Relaxed point defects in CON2S2 (P212121)

Each is one defect in a periodic cell, named by the atoms that it adds and removes. Nearby atoms may have rearranged, and its site needn't be the most stable one. Unless it was free, the lattice is the bulk crystal's, which may come from another functional.

C in place of one S atom (C13N24O12S23, charge -1, atomic moments summing to 0.6 μB), loosely relaxed in r2SCAN+rVV10:
72
Lattice="4.2223 9.3637 0 0 0 10.4155 8.4446 -9.3637 0" pbc="T T T"
S 9.123 -4.073 0.384
S 4.922 5.29 0.416
S 4.77 -4.086 0.473
N 9.033 -5.543 0.801
N 4.853 3.812 0.798
N 8.925 3.809 0.885
O 10.146 -3.257 1.041
O 5.766 -3.228 1.11
O 5.917 6.135 1.077
N 4.76 0.44 1.65
N 8.897 0.436 1.683
N 0.512 0.492 1.758
C 5.167 1.529 1.752
C 9.297 1.526 1.799
C 0.925 1.581 1.83
S 5.799 3.07 1.938
S 5.7 -6.294 1.988
S 1.563 3.128 1.951
S 11.116 -1.617 3.248
S 2.683 -1.564 3.303
S 6.861 -1.58 3.276
N 7.892 -4.227 3.382
C 7.501 -3.128 3.38
C 3.357 6.223 3.38
C 3.285 -3.118 3.477
N 3.826 5.157 3.455
N 7.903 5.152 3.57
O 2.704 1.479 4.016
O 6.772 1.446 4.176
O 10.724 1.285 4.261
N 7.796 -0.878 4.449
N 3.65 -0.853 4.451
N 12.027 -0.904 4.451
S 3.631 0.646 4.774
S 7.739 0.588 4.872
S 11.75 0.512 4.976
S 5.815 -5.251 5.643
S 5.698 4.122 5.654
S 9.596 -5.64 5.785
N 10.017 -4.136 5.949
N 5.819 -3.756 5.991
N 5.762 5.606 6.027
O 4.705 3.29 6.333
C 9.832 -2.987 6.37
O 9.097 3.271 6.386
O 8.305 -6.035 6.488
C 9.954 -1.714 6.657
N 10.018 -0.542 6.908
N 1.588 -0.387 6.881
N 5.762 -0.398 6.93
C 5.411 -1.509 7.018
C 5.412 7.884 6.984
S 4.869 -3.082 7.183
S 4.794 6.334 7.161
S 7.758 -7.683 8.455
S 7.987 1.586 8.494
S 3.627 1.688 8.468
C 7.297 3.112 8.612
C 3.035 3.244 8.67
N 6.837 4.182 8.682
C 7.118 -6.168 8.773
N 2.657 4.339 8.804
N 6.687 -5.109 9.004
O 3.686 -1.383 9.323
O 3.809 7.968 9.309
O 8.1 -1.449 9.381
N 6.954 0.84 9.569
N 11.122 0.886 9.644
N 2.676 0.958 9.615
S 7.041 -0.636 9.966
S 11.231 -0.595 9.995
S 2.717 -0.522 10

O in place of one C atom (C11N24O13S24, charge +2), loosely relaxed in r2SCAN+rVV10:
72
Lattice="4.2223 9.3637 0 0 0 10.4155 8.4446 -9.3637 0" pbc="T T T"
S 5.094 5.143 0.231
S 5.083 -4.06 0.308
S 9.243 -3.811 0.567
N 4.95 3.689 0.679
N 9.19 3.817 0.702
O 6.104 -3.275 0.984
O 6.006 6.005 0.987
O 9.946 -2.614 1.062
N 9.697 -5.13 1.239
O 8.928 -7.811 1.42
N 7.831 -8.074 1.453
N 4.662 0.399 1.793
C 5.123 1.469 1.841
C 9.334 1.609 1.841
S 5.887 -6.261 1.871
N 8.852 0.547 1.853
S 5.803 3.004 1.934
S 2.249 3.739 2.347
N 3.029 5.146 2.985
S 11.141 -1.411 3.08
C 2.888 6.314 3.089
S 2.655 -1.838 3.286
C 3.423 -3.322 3.42
S 6.855 -1.602 3.434
N 8.051 -4.182 3.527
C 7.57 -3.117 3.518
N 8.13 4.981 3.457
O 11.435 1.354 3.978
O 2.069 1.039 4.054
O 6.648 1.385 4.231
N 3.536 -1.011 4.423
N 11.937 -1.07 4.513
N 7.876 -0.84 4.502
S 3.219 0.448 4.764
S 12.055 0.414 4.912
S 7.73 0.64 4.876
S 5.7 3.922 5.602
S 5.823 -5.324 5.678
S 9.919 -5.266 5.718
N 5.752 5.418 5.95
N 5.844 -3.84 6.052
N 9.946 -3.784 6.086
O 8.927 -6.148 6.332
O 4.674 3.122 6.273
O 9.072 3.178 6.352
N 5.81 -0.449 6.931
N 10.061 -0.395 6.907
C 5.437 -1.553 7.002
C 9.625 -1.474 7.011
N 1.499 -0.593 7.002
C 5.362 7.659 7.014
S 4.754 6.098 7.093
S 4.842 -3.118 7.163
S 8.983 -3.014 7.198
S 8.062 -7.736 8.385
S 3.638 1.505 8.54
S 7.94 1.59 8.485
C 7.362 3.161 8.613
C 7.532 -6.166 8.684
C 2.971 3.04 8.672
N 2.529 4.119 8.742
N 6.996 4.267 8.691
N 7.166 -5.087 8.939
O 11.896 -1.597 9.159
O 8.047 -1.384 9.397
O 3.836 -1.499 9.465
N 6.936 0.909 9.624
N 11.389 0.907 9.561
N 2.654 0.771 9.668
S 11.169 -0.588 9.907
S 7.003 -0.566 10.029
S 2.784 -0.697 10.084

O in place of one C atom (C11N24O13S24, charge -2), loosely relaxed in r2SCAN+rVV10:
72
Lattice="4.2223 9.3637 0 0 0 10.4155 8.4446 -9.3637 0" pbc="T T T"
S 4.903 -4.063 0.381
S 4.8 5.34 0.456
N 9.075 3.811 0.718
S 9.175 -4.147 0.799
O 0.431 0.368 0.874
N 4.721 3.863 0.858
O 5.897 6.126 1.028
O 5.854 -3.217 1.109
N 11.935 0.148 1.06
N 8.903 -5.55 1.375
O 10.245 -3.321 1.423
N 8.72 0.511 1.667
C 9.264 1.541 1.717
S 5.81 -6.335 1.825
N 4.819 0.475 1.796
C 5.181 1.584 1.826
S 5.773 3.148 1.926
S 9.615 -6.364 2.595
S 6.903 -1.52 3.224
C 3.362 -3.211 3.445
S 2.739 -1.659 3.359
S 11.212 -1.441 3.352
N 7.996 5.062 3.51
N 4.174 5.464 3.535
C 3.602 6.479 3.468
C 7.377 -3.095 3.562
N 7.665 -4.186 3.851
O 10.818 1.539 4.007
N 12.374 -0.475 4.082
O 6.876 1.574 4.155
S 7.953 -8.325 4.3
O 2.654 1.304 4.294
N 7.835 -0.794 4.386
N 3.773 -0.981 4.473
S 7.834 0.674 4.803
S 3.695 0.489 4.903
S 10.13 -5.313 5.453
S 5.772 4.143 5.727
S 5.667 -5.319 5.791
N 10.263 -3.814 5.794
O 9.021 -6.007 6.117
N 5.709 -3.836 6.154
N 5.786 5.603 6.161
O 4.79 3.237 6.327
O 8.852 3.232 6.432
N 10.237 -0.425 6.625
C 9.832 -1.519 6.7
S 9.202 -3.064 6.844
N 5.827 -0.483 6.937
N 1.714 -0.42 6.891
C 5.388 -1.555 7.077
C 5.461 7.893 7.063
S 4.742 -3.091 7.273
S 4.808 6.359 7.28
S 3.697 1.642 8.505
S 7.864 1.581 8.512
C 3.061 3.19 8.631
S 7.987 -7.864 8.721
C 7.341 -6.331 8.745
N 6.878 -5.257 8.67
C 7.191 3.106 8.699
N 2.648 4.28 8.691
N 6.762 4.186 8.81
O 7.957 -1.477 9.176
O 3.703 -1.423 9.323
O 3.947 7.957 9.292
N 10.872 0.699 9.362
N 6.893 0.81 9.618
N 2.805 0.947 9.716
S 11.157 -0.799 9.887
S 6.978 -0.69 9.921
S 2.823 -0.536 10.102

O in place of one C atom (C11N24O13S24, charge +1, atomic moments summing to 0.7 μB), loosely relaxed in r2SCAN+rVV10:
72
Lattice="4.2223 9.3637 0 0 0 10.4155 8.4446 -9.3637 0" pbc="T T T"
S 5.005 5.222 0.294
S 4.932 -3.953 0.401
S 9.119 -3.881 0.49
N 4.927 3.75 0.701
N 9.043 3.928 0.771
O 6.015 -3.192 1.029
O 9.789 -2.694 1.046
N 9.559 -5.218 1.13
O 5.876 6.1 1.08
N 8.255 -8.429 1.719
O 0.962 1.072 1.661
S 5.882 -6.177 1.811
N 4.678 0.439 1.758
N 8.991 0.57 1.767
C 5.13 1.513 1.819
C 9.428 1.652 1.76
S 5.793 3.053 1.939
S 2.05 3.581 2.244
N 2.876 4.983 2.967
S 11.083 -1.563 3.055
C 2.801 6.153 3.091
S 2.707 -1.72 3.322
S 6.905 -1.554 3.32
N 8.054 -4.147 3.533
C 3.348 -3.261 3.474
C 7.584 -3.081 3.455
N 7.978 5.011 3.556
O 2.372 1.236 4.205
O 11.292 1.246 4.16
O 6.713 1.445 4.179
N 11.994 -1.194 4.416
N 7.901 -0.808 4.423
N 3.648 -0.964 4.459
S 7.781 0.668 4.812
S 12.049 0.263 4.922
S 3.464 0.502 4.857
S 5.794 -5.323 5.625
S 5.629 3.982 5.594
S 9.901 -5.299 5.698
N 5.851 -3.843 6.006
N 5.671 5.468 5.968
N 9.961 -3.816 6.066
O 8.896 -6.146 6.335
O 4.641 3.141 6.275
O 9.024 3.201 6.298
N 5.852 -0.461 6.915
N 10.092 -0.44 6.875
C 5.471 -1.562 6.984
C 9.655 -1.517 6.994
N 1.618 -0.58 7.003
C 5.405 7.702 7.046
S 4.861 -3.121 7.129
S 4.736 6.166 7.147
S 8.998 -3.049 7.184
S 7.965 -7.731 8.426
S 3.656 1.555 8.513
S 7.951 1.615 8.483
C 7.336 3.173 8.596
N 6.932 4.267 8.65
C 7.406 -6.166 8.682
C 3.005 3.096 8.653
N 2.581 4.181 8.721
N 7.027 -5.075 8.856
O 8.006 -1.397 9.33
O 3.64 7.841 9.26
O 3.823 -1.451 9.378
N 2.684 0.827 9.649
N 6.965 0.923 9.63
N 11.265 0.905 9.588
S 11.194 -0.583 9.944
S 2.793 -0.649 10.036
S 7.013 -0.559 10.01

O in place of one C atom (C11N24O13S24, charge -1, atomic moments summing to 0.7 μB), loosely relaxed in r2SCAN+rVV10:
72
Lattice="4.2223 9.3637 0 0 0 10.4155 8.4446 -9.3637 0" pbc="T T T"
S 4.867 -4.034 0.381
S 4.809 5.321 0.461
N 9.03 3.839 0.718
S 9.159 -4.11 0.771
N 4.739 3.848 0.867
O 5.881 6.136 1.04
O 5.832 -3.201 1.1
O 0.37 0.457 1.109
N 8.985 -5.549 1.297
N 11.904 0.217 1.261
O 10.209 -3.251 1.383
N 8.748 0.517 1.662
C 9.244 1.571 1.727
S 5.752 -6.287 1.85
N 4.779 0.455 1.761
C 5.154 1.559 1.818
S 5.761 3.116 1.951
S 9.757 -6.386 2.459
S 6.905 -1.557 3.25
S 2.744 -1.662 3.367
S 11.192 -1.431 3.411
C 3.359 -3.218 3.454
C 7.406 -3.127 3.545
N 7.981 5.051 3.519
C 3.589 6.484 3.494
N 4.137 5.456 3.555
N 7.723 -4.222 3.793
O 10.88 1.544 4.015
N 12.376 -0.493 4.139
O 6.842 1.528 4.16
O 2.668 1.306 4.282
S 7.991 -8.339 4.366
N 7.855 -0.82 4.39
N 3.779 -0.981 4.475
S 7.827 0.651 4.798
S 3.71 0.492 4.893
S 10.105 -5.342 5.476
S 5.658 -5.316 5.742
S 5.781 4.095 5.688
N 10.212 -3.843 5.802
N 5.72 -3.838 6.123
N 5.835 5.564 6.101
O 9.024 -6.062 6.157
O 4.75 3.25 6.293
O 8.865 3.23 6.411
C 9.828 -1.545 6.722
N 10.26 -0.461 6.662
S 9.171 -3.079 6.858
N 5.848 -0.48 6.938
N 1.736 -0.444 6.917
C 5.5 7.853 7.023
C 5.42 -1.558 7.066
S 4.829 6.321 7.182
S 4.773 -3.093 7.259
S 7.829 1.601 8.492
S 3.707 1.665 8.517
S 7.937 -7.875 8.607
C 3.043 3.201 8.65
C 7.319 -6.318 8.694
N 6.915 -5.223 8.677
C 7.174 3.13 8.687
N 2.625 4.289 8.71
N 6.753 4.213 8.797
O 7.994 -1.429 9.196
O 3.896 7.971 9.312
O 3.809 -1.401 9.401
N 10.908 0.729 9.395
N 6.872 0.828 9.61
N 2.776 0.932 9.674
S 11.087 -0.78 9.797
S 6.988 -0.665 9.93
S 2.838 -0.538 10.079

O in place of one N atom (C12N23O13S24, charge +1), loosely relaxed in r2SCAN+rVV10:
72
Lattice="4.2223 9.3637 0 0 0 10.4155 8.4446 -9.3637 0" pbc="T T T"
S 4.86 -4.062 0.316
S 4.897 5.263 0.305
S 9.159 -4.43 0.476
N 4.818 3.796 0.723
N 8.979 3.825 0.706
O 5.932 6.093 0.934
O 10.001 -3.38 1.039
O 5.862 -3.257 1.02
N 9.315 -5.842 1.08
N 8.89 0.462 1.666
C 9.299 1.554 1.723
N 4.569 0.489 1.767
C 5.079 1.54 1.765
S 5.8 3.054 1.834
S 5.716 -6.264 1.851
O 1.279 0.714 2.23
S 1.921 3.356 2.34
C 1.805 1.668 2.714
S 2.521 -1.761 2.949
C 3.192 -3.274 3.312
S 6.856 -1.602 3.281
S 11.123 -1.47 3.272
C 7.504 -3.144 3.414
N 3.961 5.361 3.426
C 3.434 6.4 3.369
N 7.925 -4.231 3.471
N 7.867 5.04 3.536
O 2.591 1.601 3.953
N 3.287 -0.954 4.115
O 6.628 1.385 4.125
O 10.834 1.492 4.206
N 7.821 -0.858 4.41
N 12.07 -0.719 4.42
S 3.458 0.434 4.635
S 7.686 0.619 4.791
S 11.883 0.73 4.881
S 5.662 -5.307 5.633
S 5.64 4.036 5.609
S 9.919 -5.185 5.665
N 5.702 -3.817 5.981
N 5.725 5.507 6.015
N 9.933 -3.71 6.052
O 4.578 3.211 6.194
O 8.935 -6.074 6.285
O 8.909 3.214 6.324
N 5.506 -0.416 6.654
N 1.636 -0.489 6.811
C 5.217 -1.531 6.853
N 10.015 -0.37 6.938
C 5.417 7.8 6.933
C 9.587 -1.451 7.036
S 4.731 -3.11 7.131
S 4.74 6.272 7.109
S 8.948 -2.997 7.182
S 3.622 1.628 8.408
S 7.938 -7.77 8.509
S 7.811 1.524 8.483
C 7.259 -6.241 8.642
C 7.175 3.073 8.606
C 2.996 3.174 8.595
N 6.818 -5.161 8.692
N 6.763 4.163 8.665
N 2.578 4.257 8.724
O 7.904 -1.493 9.346
O 3.703 -1.425 9.284
O 3.816 7.912 9.327
N 6.808 0.809 9.602
N 2.677 0.911 9.572
N 11.224 0.868 9.67
S 6.891 -0.666 10.001
S 2.728 -0.566 9.957
S 11.273 -0.621 10.022

O in place of one N atom (C12N23O13S24, charge -1), loosely relaxed in r2SCAN+rVV10:
72
Lattice="4.2223 9.3637 0 0 0 10.4155 8.4446 -9.3637 0" pbc="T T T"
O 9.27 -5.494 0.298
S 4.761 -3.923 0.318
S 9.107 -4.067 0.352
S 4.877 5.33 0.434
N 8.995 3.953 0.677
O 10.212 -3.252 0.799
N 4.746 3.85 0.806
O 5.846 -3.108 0.884
O 5.983 6.069 1.044
N 0.454 -0.273 1.543
S 6.037 -6.05 1.588
N 4.73 0.474 1.711
C 9.627 1.762 1.723
N 9.163 0.696 1.829
C 5.122 1.572 1.775
S 5.76 3.116 1.9
C 8.778 -8.571 2.04
S 8.558 -7.141 2.756
S 6.895 -1.51 3.171
N 8.061 -4.099 3.334
C 7.584 -3.034 3.283
C 3.394 -3.16 3.433
S 2.759 -1.608 3.382
N 8.028 5.111 3.441
N 3.832 5.345 3.388
C 3.263 6.359 3.506
S 10.855 -1.58 3.673
O 6.798 1.52 4.118
O 2.746 1.371 4.315
N 7.743 -0.823 4.425
N 3.834 -0.937 4.471
N 12.018 -0.716 4.525
O 10.488 1.318 4.758
S 3.781 0.534 4.9
S 7.695 0.638 4.865
S 11.83 0.75 4.951
S 5.716 4.119 5.52
S 9.942 -5.357 5.553
S 5.614 -5.251 5.557
N 5.79 5.59 5.925
N 10.008 -3.879 5.951
N 5.76 -3.78 5.962
O 4.697 3.272 6.139
O 8.897 -6.15 6.205
O 8.769 3.363 6.218
N 1.778 -0.442 6.887
C 5.518 7.861 6.923
C 9.608 -1.649 7.036
S 4.804 6.345 7.026
S 8.977 -3.202 7.063
S 4.783 -3.067 7.106
C 5.494 -1.55 7.072
N 5.955 -0.479 7.074
N 9.993 -0.549 7.081
S 7.921 -7.776 8.424
C 7.227 -6.257 8.542
N 2.756 4.255 8.536
N 6.761 -5.187 8.593
S 3.746 1.594 8.572
S 7.962 1.668 8.55
C 3.129 3.151 8.588
C 7.232 3.177 8.63
N 6.741 4.235 8.655
O 3.891 7.968 9.233
O 3.84 -1.36 9.357
O 8.052 -1.4 9.446
N 11.217 0.863 9.605
N 2.697 0.898 9.656
N 7.029 0.937 9.711
S 2.778 -0.59 10.016
S 11.382 -0.603 10.014
S 7.08 -0.538 10.112

O in place of one S atom (C12N24O13S23, charge -2), loosely relaxed in r2SCAN+rVV10:
72
Lattice="4.2223 9.3637 0 0 0 10.4155 8.4446 -9.3637 0" pbc="T T T"
S 4.759 5.307 0.442
S 4.775 -4.029 0.464
N 8.911 -5.191 0.798
O 9.243 -3.905 0.754
N 4.755 3.801 0.766
N 8.986 3.837 0.801
O 5.737 -3.195 1.194
O 5.738 6.129 1.18
O 10.377 -3.625 1.506
N 8.957 0.459 1.645
C 9.265 -7.452 1.68
N 4.749 0.429 1.673
N 0.402 0.823 1.716
C 5.142 1.527 1.743
C 9.362 1.549 1.738
S 1.565 3.435 1.84
S 5.751 -6.258 1.915
S 5.736 3.088 1.902
S 11.176 -1.613 3.215
S 2.665 -1.561 3.291
S 6.946 -1.583 3.251
C 3.262 -3.122 3.436
C 7.495 -3.159 3.45
N 7.892 5.15 3.514
C 3.407 6.229 3.472
N 7.836 -4.269 3.572
N 3.881 5.177 3.647
O 6.895 1.442 4.013
O 2.655 1.461 4.026
O 10.97 1.452 4.067
N 12.116 -0.822 4.337
N 7.908 -0.876 4.406
N 3.681 -0.85 4.398
S 7.88 0.626 4.743
S 3.659 0.654 4.73
S 12.019 0.659 4.72
S 9.963 -5.343 5.618
S 5.681 -5.321 5.665
S 5.776 3.982 5.694
N 5.735 -3.825 6.022
N 10.031 -3.84 5.956
N 5.841 5.479 6.043
O 8.941 -6.123 6.333
O 4.737 3.197 6.378
O 8.899 3.232 6.369
N 1.614 -0.482 6.832
C 9.672 -1.566 6.934
N 10.089 -0.477 6.863
N 5.804 -0.448 6.878
C 5.443 7.788 6.938
C 5.389 -1.535 6.975
S 4.77 -3.085 7.149
S 9.044 -3.115 7.08
S 4.836 6.232 7.127
S 3.615 1.555 8.532
S 7.852 1.555 8.522
S 7.878 -7.785 8.587
C 7.197 -6.255 8.694
N 6.739 -5.183 8.707
C 3.008 3.113 8.657
C 7.24 3.108 8.693
N 2.611 4.209 8.706
N 6.842 4.202 8.771
O 7.929 -1.464 9.189
O 3.806 7.924 9.248
O 3.687 -1.45 9.298
N 2.611 0.849 9.648
N 6.867 0.809 9.634
N 11.075 0.8 9.63
S 6.923 -0.7 9.938
S 11.178 -0.708 9.941
S 2.668 -0.65 10.002

O in place of one S atom (C12N24O13S23, charge -1, atomic moments summing to 0.7 μB), loosely relaxed in r2SCAN+rVV10:
72
Lattice="4.2223 9.3637 0 0 0 10.4155 8.4446 -9.3637 0" pbc="T T T"
S 4.734 5.286 0.44
S 4.812 -4.056 0.453
N 8.94 -5.156 0.782
O 9.298 -3.87 0.752
N 4.76 3.785 0.758
N 9.019 3.817 0.798
O 5.766 -3.195 1.151
O 5.701 6.137 1.153
O 10.461 -3.619 1.498
N 8.834 -8.491 1.713
C 9.259 -7.402 1.689
N 4.753 0.422 1.679
N 8.962 0.441 1.655
C 9.371 1.53 1.749
C 5.147 1.519 1.751
S 1.614 3.443 1.828
S 5.778 -6.286 1.911
S 5.743 3.078 1.897
S 11.153 -1.668 3.199
S 6.938 -1.614 3.244
S 2.637 -1.588 3.285
C 3.258 -3.14 3.421
C 7.491 -3.183 3.452
N 7.894 5.135 3.502
C 3.411 6.196 3.474
N 7.829 -4.291 3.588
N 3.893 5.149 3.659
O 2.618 1.447 4.09
O 6.879 1.435 4.075
O 10.927 1.437 4.105
N 12.095 -0.842 4.304
N 3.659 -0.874 4.386
N 7.894 -0.897 4.396
S 3.621 0.615 4.749
S 11.991 0.626 4.706
S 7.853 0.587 4.767
S 5.654 -5.298 5.648
S 9.923 -5.323 5.583
S 5.754 4.023 5.674
N 5.71 -3.816 6.023
N 10.005 -3.838 5.954
N 5.824 5.504 6.05
O 8.906 -6.128 6.268
O 4.727 3.206 6.323
O 8.875 3.233 6.317
N 1.615 -0.468 6.849
N 10.093 -0.485 6.881
N 5.809 -0.448 6.884
C 9.673 -1.572 6.951
C 5.39 -1.533 6.978
C 5.439 7.804 6.952
S 9.034 -3.116 7.092
S 4.816 6.256 7.134
S 4.748 -3.074 7.152
S 3.63 1.579 8.526
S 7.867 1.569 8.512
S 7.898 -7.772 8.572
C 2.998 3.129 8.636
C 7.195 -6.25 8.677
N 6.733 -5.18 8.689
C 7.243 3.115 8.681
N 2.599 4.224 8.673
N 6.841 4.209 8.76
O 7.952 -1.464 9.229
O 3.839 7.935 9.329
O 3.707 -1.446 9.366
N 6.891 0.827 9.633
N 11.098 0.818 9.625
N 2.64 0.864 9.649
S 6.962 -0.67 9.954
S 11.209 -0.669 9.977
S 2.698 -0.616 10.035

N in place of one C atom (C11N25O12S24, charge +1), loosely relaxed in r2SCAN+rVV10:
72
Lattice="4.2223 9.3637 0 0 0 10.4155 8.4446 -9.3637 0" pbc="T T T"
S 4.984 5.285 0.303
S 4.942 -3.979 0.385
S 9.096 -3.903 0.559
N 4.88 3.815 0.716
N 9.061 3.902 0.756
O 6.006 -3.208 1.033
O 9.695 -2.675 1.112
O 5.898 6.139 1.063
N 9.597 -5.215 1.206
N 0.483 0.115 1.53
N 8.986 0.551 1.746
S 5.871 -6.196 1.829
N 4.665 0.491 1.757
N 0.863 1.125 1.796
C 5.104 1.57 1.817
C 9.419 1.635 1.755
S 5.768 3.11 1.935
S 2.099 3.636 2.34
N 2.869 5.075 2.989
C 11.175 -3.122 3.087
S 10.941 -1.487 3.106
S 6.87 -1.547 3.31
S 2.733 -1.672 3.367
C 3.365 -3.219 3.483
C 7.545 -3.075 3.467
N 7.978 5.045 3.527
N 8.009 -4.143 3.554
O 11.196 1.294 4.13
O 6.698 1.477 4.157
O 2.473 1.281 4.276
N 11.946 -1.119 4.4
N 7.866 -0.786 4.398
N 3.696 -0.949 4.507
S 7.763 0.691 4.784
S 12.016 0.349 4.872
S 3.547 0.518 4.921
S 5.741 -5.344 5.622
S 5.65 4.014 5.595
S 9.891 -5.307 5.708
N 5.837 -3.867 6.006
N 5.676 5.501 5.966
N 9.932 -3.821 6.065
O 8.881 -6.163 6.326
O 4.651 3.172 6.259
O 8.937 3.214 6.288
N 10.02 -0.435 6.809
C 9.592 -1.512 6.949
N 5.925 -0.495 6.915
C 5.514 -1.586 6.983
N 1.596 -0.551 6.984
C 5.373 7.734 7.027
S 4.862 -3.127 7.129
S 4.708 6.196 7.122
S 8.951 -3.05 7.163
S 7.915 -7.765 8.447
S 3.703 1.583 8.488
S 7.898 1.631 8.467
C 3.003 3.101 8.645
C 7.289 3.187 8.612
C 7.385 -6.189 8.693
N 2.538 4.169 8.727
N 6.888 4.281 8.69
N 7.033 -5.088 8.861
O 11.971 -1.535 9.21
O 3.914 -1.453 9.322
O 7.962 -1.408 9.323
N 11.136 0.875 9.549
N 2.747 0.813 9.605
N 6.948 0.926 9.635
S 11.04 -0.616 9.868
S 2.871 -0.665 9.975
S 6.996 -0.555 10.019

N in place of one C atom (C11N25O12S24, charge -1), loosely relaxed in r2SCAN+rVV10:
72
Lattice="4.2223 9.3637 0 0 0 10.4155 8.4446 -9.3637 0" pbc="T T T"
S 4.831 -4.031 0.38
S 4.701 5.354 0.454
N 9.038 3.844 0.725
S 9.209 -4.248 0.822
N 4.621 3.884 0.87
O 5.776 6.17 1.025
O 5.8 -3.18 1.073
N 0.235 0.401 1.066
O 10.085 -3.214 1.437
N 9.123 -5.635 1.484
N 8.949 0.495 1.575
C 9.382 1.574 1.677
S 5.809 -6.249 1.838
N 1.094 0.413 1.777
N 4.645 0.498 1.79
C 5.024 1.601 1.839
S 5.65 3.154 1.949
S 9.837 -6.269 2.806
S 6.889 -1.488 3.158
S 11.219 -1.388 3.352
C 3.345 -3.25 3.488
C 7.361 -3.066 3.478
S 2.712 -1.703 3.499
N 7.963 5.015 3.467
C 3.539 6.492 3.484
N 4.069 5.457 3.58
N 7.635 -4.171 3.73
O 6.87 1.572 4.018
O 10.901 1.582 3.976
N 12.337 -0.5 4.233
N 7.856 -0.772 4.294
S 7.953 -8.347 4.455
N 3.82 -1.017 4.53
O 2.635 1.252 4.554
S 7.85 0.705 4.681
S 3.752 0.439 5.01
S 10.044 -5.326 5.56
S 5.618 -5.355 5.698
S 5.814 4.017 5.66
N 10.155 -3.815 5.847
N 5.716 -3.879 6.072
N 5.854 5.492 6.054
O 8.878 -5.988 6.168
O 4.768 3.178 6.248
O 8.845 3.204 6.415
N 10.074 -0.423 6.636
C 9.651 -1.512 6.676
S 9.008 -3.049 6.792
N 6.006 -0.539 6.931
C 5.54 -1.602 7.047
N 1.744 -0.538 7.034
C 5.483 7.764 7.032
S 4.781 6.242 7.073
S 4.829 -3.111 7.236
S 7.821 -7.866 8.429
S 3.741 1.647 8.472
S 7.76 1.639 8.511
C 7.273 -6.293 8.635
C 3.022 3.158 8.593
N 2.563 4.23 8.645
C 7.135 3.182 8.716
N 6.912 -5.189 8.753
N 6.736 4.273 8.83
O 3.574 7.827 9.134
O 3.991 -1.405 9.328
O 7.908 -1.405 9.305
N 10.883 0.739 9.342
N 2.809 0.857 9.586
S 10.894 -0.757 9.658
N 6.836 0.893 9.675
S 2.937 -0.615 9.968
S 6.942 -0.591 10.036

N in place of one O atom (C12N25O11S24, charge +1), loosely relaxed in r2SCAN+rVV10:
72
Lattice="4.2223 9.3637 0 0 0 10.4155 8.4446 -9.3637 0" pbc="T T T"
S 4.837 -4.01 0.389
S 4.98 5.297 0.405
S 9.106 -4.164 0.452
N 4.846 3.809 0.748
N 9.038 -5.646 0.82
N 8.992 3.881 0.794
O 5.863 -3.161 0.996
O 10.113 -3.341 1.125
O 5.991 6.047 1.156
N 8.811 0.496 1.627
N 0.571 0.326 1.676
N 4.684 0.456 1.723
C 9.261 1.569 1.71
C 0.949 1.426 1.774
C 5.113 1.54 1.789
S 5.737 -6.276 1.88
S 5.776 3.073 1.917
S 1.543 2.986 1.967
S 6.809 -1.454 3.237
C 7.391 -3.022 3.304
S 11.094 -1.734 3.264
N 7.768 -4.126 3.351
S 2.729 -1.653 3.362
C 3.194 6.063 3.526
C 3.571 -3.09 3.616
N 3.525 4.955 3.685
N 4.161 -4.079 3.813
O 10.987 1.282 3.94
O 6.88 1.528 4.127
O 2.343 1.461 4.226
N 12.065 -0.991 4.391
N 7.876 -0.821 4.352
N 3.599 -0.767 4.457
S 11.99 0.511 4.677
S 7.877 0.659 4.745
S 3.426 0.699 4.85
S 9.219 -5.124 5.442
S 5.722 4.1 5.604
N 7.841 -5.841 5.829
S 6.368 -5.285 5.861
N 5.759 5.587 5.973
N 9.569 -3.786 6.115
O 9.573 3.142 6.241
N 6.353 -3.803 6.325
O 4.744 3.261 6.293
N 5.823 -0.404 6.726
C 5.5 -1.52 6.833
N 10.21 -0.463 6.96
N 1.478 -0.433 6.955
C 5.321 7.827 7.005
S 5.042 -3.117 7.072
C 9.703 -1.506 7.08
S 4.748 6.254 7.113
S 8.812 -2.931 7.258
S 3.686 1.607 8.432
S 7.976 1.547 8.496
C 2.9 3.09 8.516
C 7.4 3.122 8.531
N 2.358 4.124 8.535
N 7.066 4.241 8.508
S 7.969 -7.896 8.78
C 7.319 -6.352 8.828
N 6.937 -5.248 8.775
O 3.876 -1.444 9.187
O 7.948 -1.426 9.347
O 3.764 7.822 9.503
N 2.763 0.829 9.572
N 6.889 0.889 9.562
N 11.102 0.747 9.8
S 2.87 -0.658 9.912
S 6.918 -0.585 9.972
S 11.167 -0.744 10.149
